Relaxed crystal structures

Cu8Al2Si (C2/m), relaxed in r2SCAN:
{"group": "C2/m", "cell": {"a": 12.863, "b": 3.713, "c": 5.785, "beta": 107.32}, "sites": [["Cu", "4i", 0.0907, 0, 0.442], ["Cu", "4i", 0.1763, 0, 0.9072], ["Cu", "4i", 0.3601, 0, 0.8189], ["Cu", "4i", 0.4605, 0, 0.27], ["Al", "4i", 0.281, 0, 0.354], ["Si", "2a", 0, 0, 0]]}

Cu15Si4 (I-43d), relaxed in r2SCAN:
{"group": "I-43d", "cell": {"a": 9.613}, "sites": [["Cu", "12a", 0.375, 0, 0.25], ["Cu", "48e", 0.1126, 0.1626, 0.9612], ["Si", "16c", 0.2059, 0.2059, 0.2059]]}

Cu14ZnSi4 (I-42d), relaxed in r2SCAN:
{"group": "I-42d", "cell": {"a": 9.633, "c": 9.674}, "sites": [["Zn", "4a", 0, 0, 0], ["Cu", "8d", 0.6244, 0.25, 0.125], ["Cu", "16e", 0.8892, 0.0873, 0.4124], ["Cu", "16e", 0.0403, 0.137, 0.2122], ["Cu", "16e", 0.8377, 0.2886, 0.2614], ["Si", "16e", 0.7905, 0.045, 0.1722]]}

Cu10Si3 (P-43m), relaxed in r2SCAN:
{"group": "P-43m", "cell": {"a": 8.486}, "sites": [["Cu", "4e", 0.1057, 0.1057, 0.1057], ["Cu", "4e", 0.8164, 0.8164, 0.8164], ["Cu", "6f", 0.3562, 0, 0], ["Cu", "12i", 0.3144, 0.3144, 0.0304], ["Cu", "4e", 0.6128, 0.6128, 0.6128], ["Cu", "4e", 0.3256, 0.3256, 0.3256], ["Cu", "6g", 0.8558, 0.5, 0.5], ["Si", "12i", 0.8149, 0.8149, 0.5261]]}

Cu9Zn2Si2 (I-43m), relaxed in r2SCAN:
{"group": "I-43m", "cell": {"a": 8.545}, "sites": [["Zn", "8c", 0.1159, 0.1159, 0.1159], ["Si", "8c", 0.8198, 0.8198, 0.8198], ["Cu", "12e", 0.3561, 0, 0], ["Cu", "24g", 0.3148, 0.3148, 0.0255]]}

Cu14Zn9Si3 (R3m), relaxed in r2SCAN:
{"group": "R3m", "cell": {"a": 12.308, "c": 7.351}, "sites": [["Cu", "3a", 0, 0, 0.216], ["Zn", "9b", 0.0713, 0.9287, 0.9004], ["Cu", "3a", 0, 0, 0.6071], ["Cu", "9b", 0.8858, 0.1142, 0.0956], ["Cu", "9b", 0.1181, 0.8819, 0.215], ["Cu", "9b", 0.8829, 0.1171, 0.7288], ["Si", "9b", 0.9045, 0.0955, 0.4149], ["Cu", "9b", 0.1149, 0.8851, 0.5723], ["Zn", "18c", 0.6807, 0.984, 0.9413]]}

Cu37Ga9Si6 (R3m), relaxed in r2SCAN:
{"group": "R3m", "cell": {"a": 12.159, "c": 14.816}, "sites": [["Cu", "3a", 0, 0, 0.108], ["Ga", "9b", 0.921, 0.079, 0.9704], ["Cu", "3a", 0, 0, 0.8209], ["Cu", "9b", 0.1168, 0.8832, 0.0652], ["Cu", "9b", 0.8812, 0.1188, 0.1289], ["Cu", "9b", 0.1186, 0.8814, 0.89], ["Cu", "9b", 0.0868, 0.9132, 0.2279], ["Cu", "9b", 0.8843, 0.1157, 0.8078], ["Cu", "18c", 0.3267, 0.0155, 1.0005], ["Cu", "3a", 0, 0, 0.633], ["Cu", "9b", 0.9306, 0.0694, 0.4782], ["Cu", "3a", 0, 0, 0.3411], ["Cu", "9b", 0.1158, 0.8842, 0.5713], ["Cu", "9b", 0.8833, 0.1167, 0.6338], ["Cu", "9b", 0.1168, 0.8832, 0.3896], ["Si", "9b", 0.0997, 0.9003, 0.729], ["Si", "9b", 0.8871, 0.1129, 0.3139], ["Ga", "18c", 0.3211, 0.0272, 0.5012]]}

Cu20Ge3Si3 (R3m), relaxed in r2SCAN:
{"group": "R3m", "cell": {"a": 12.11, "c": 14.889}, "sites": [["Cu", "3a", 0, 0, 0.1057], ["Cu", "9b", 0.9285, 0.0715, 0.9704], ["Cu", "3a", 0, 0, 0.8263], ["Cu", "9b", 0.1179, 0.8821, 0.0682], ["Cu", "9b", 0.8815, 0.1185, 0.1254], ["Cu", "9b", 0.1195, 0.8805, 0.8921], ["Cu", "9b", 0.0837, 0.9163, 0.228], ["Cu", "9b", 0.885, 0.115, 0.8085], ["Cu", "18c", 0.324, 0.0198, 1.0018], ["Cu", "3a", 0, 0, 0.6284], ["Cu", "9b", 0.9286, 0.0714, 0.4787], ["Cu", "3a", 0, 0, 0.3446], ["Cu", "9b", 0.1163, 0.8837, 0.5721], ["Cu", "9b", 0.8836, 0.1164, 0.6364], ["Cu", "9b", 0.117, 0.883, 0.3883], ["Si", "9b", 0.0975, 0.9025, 0.7309], ["Si", "9b", 0.8863, 0.1137, 0.3146], ["Ge", "18c", 0.3248, 0.0229, 0.5038]]}

Cu37In3Ga6Si6 (R3m), relaxed in r2SCAN:
{"group": "R3m", "cell": {"a": 12.266, "c": 15.02}, "sites": [["Cu", "3a", 0, 0, 0.11], ["In", "9b", 0.9144, 0.0856, 0.9653], ["Cu", "3a", 0, 0, 0.8122], ["Cu", "9b", 0.1202, 0.8798, 0.0657], ["Cu", "9b", 0.8846, 0.1154, 0.1347], ["Cu", "9b", 0.122, 0.878, 0.8842], ["Cu", "9b", 0.0884, 0.9116, 0.2275], ["Cu", "9b", 0.8838, 0.1162, 0.7936], ["Cu", "18c", 0.3346, 0.0115, 0.0049], ["Cu", "3a", 0, 0, 0.6281], ["Cu", "9b", 0.9309, 0.0691, 0.476], ["Cu", "3a", 0, 0, 0.3384], ["Cu", "9b", 0.117, 0.883, 0.5697], ["Cu", "9b", 0.8828, 0.1172, 0.6255], ["Cu", "9b", 0.1147, 0.8853, 0.3878], ["Si", "9b", 0.0995, 0.9005, 0.7254], ["Si", "9b", 0.8879, 0.1121, 0.3118], ["Ga", "18c", 0.3213, 0.0256, 0.5022]]}

Cu37Ga9Si6 (R3m), relaxed in PBEsol:
{"group": "R3m", "cell": {"a": 12.121, "c": 14.767}, "sites": [["Cu", "3a", 0, 0, 0.108], ["Ga", "9b", 0.9205, 0.0795, 0.9702], ["Cu", "3a", 0, 0, 0.8218], ["Cu", "9b", 0.1167, 0.8833, 0.0651], ["Cu", "9b", 0.8813, 0.1187, 0.129], ["Cu", "9b", 0.1186, 0.8814, 0.8899], ["Cu", "9b", 0.0868, 0.9132, 0.2277], ["Cu", "9b", 0.8843, 0.1157, 0.8077], ["Cu", "18c", 0.3266, 0.0157, 0.0003], ["Cu", "3a", 0, 0, 0.6321], ["Cu", "9b", 0.9304, 0.0696, 0.478], ["Cu", "3a", 0, 0, 0.3411], ["Cu", "9b", 0.1158, 0.8842, 0.5711], ["Cu", "9b", 0.883, 0.117, 0.6333], ["Cu", "9b", 0.117, 0.883, 0.3893], ["Si", "9b", 0.0993, 0.9007, 0.729], ["Si", "9b", 0.8871, 0.1129, 0.3138], ["Ga", "18c", 0.3212, 0.0269, 0.501]]}

Cu37Ga9Si6 (P3), relaxed in r2SCAN:
{"group": "P3", "cell": {"a": 7.038, "c": 14.976}, "sites": [["Cu", "1a", 0, 0, 0], ["Cu", "1a", 0, 0, 0.1803], ["Cu", "1a", 0, 0, 0.4973], ["Cu", "1a", 0, 0, 0.6833], ["Cu", "1b", "1/3", "2/3", 0.0036], ["Ga", "1b", "1/3", "2/3", 0.1682], ["Cu", "1b", "1/3", "2/3", 0.335], ["Cu", "1b", "1/3", "2/3", 0.5043], ["Ga", "1b", "1/3", "2/3", 0.6714], ["Cu", "1b", "1/3", "2/3", 0.8374], ["Cu", "1c", "2/3", "1/3", 0.2492], ["Ga", "1c", "2/3", "1/3", 0.4111], ["Cu", "1c", "2/3", "1/3", 0.5802], ["Cu", "1c", "2/3", "1/3", 0.7546], ["Cu", "1c", "2/3", "1/3", 0.9182], ["Cu", "1c", "2/3", "1/3", 0.0802], ["Cu", "3d", 0.0242, 0.3285, 0.0888], ["Cu", "3d", 0.0233, 0.3275, 0.59], ["Cu", "3d", 0.9791, 0.6654, 0.3413], ["Cu", "3d", 0.9787, 0.6626, 0.8411], ["Cu", "3d", 0.0308, 0.3401, 0.4237], ["Cu", "3d", 0.026, 0.3386, 0.9242], ["Cu", "3d", 0.9701, 0.6395, 0.6694], ["Cu", "3d", 0.9711, 0.6405, 0.1677], ["Ga", "3d", 0.0156, 0.3213, 0.2583], ["Ga", "3d", 0.0135, 0.3217, 0.7602], ["Si", "3d", 0.9845, 0.6557, 0.5063], ["Si", "3d", 0.9789, 0.6502, 0.0025]]}
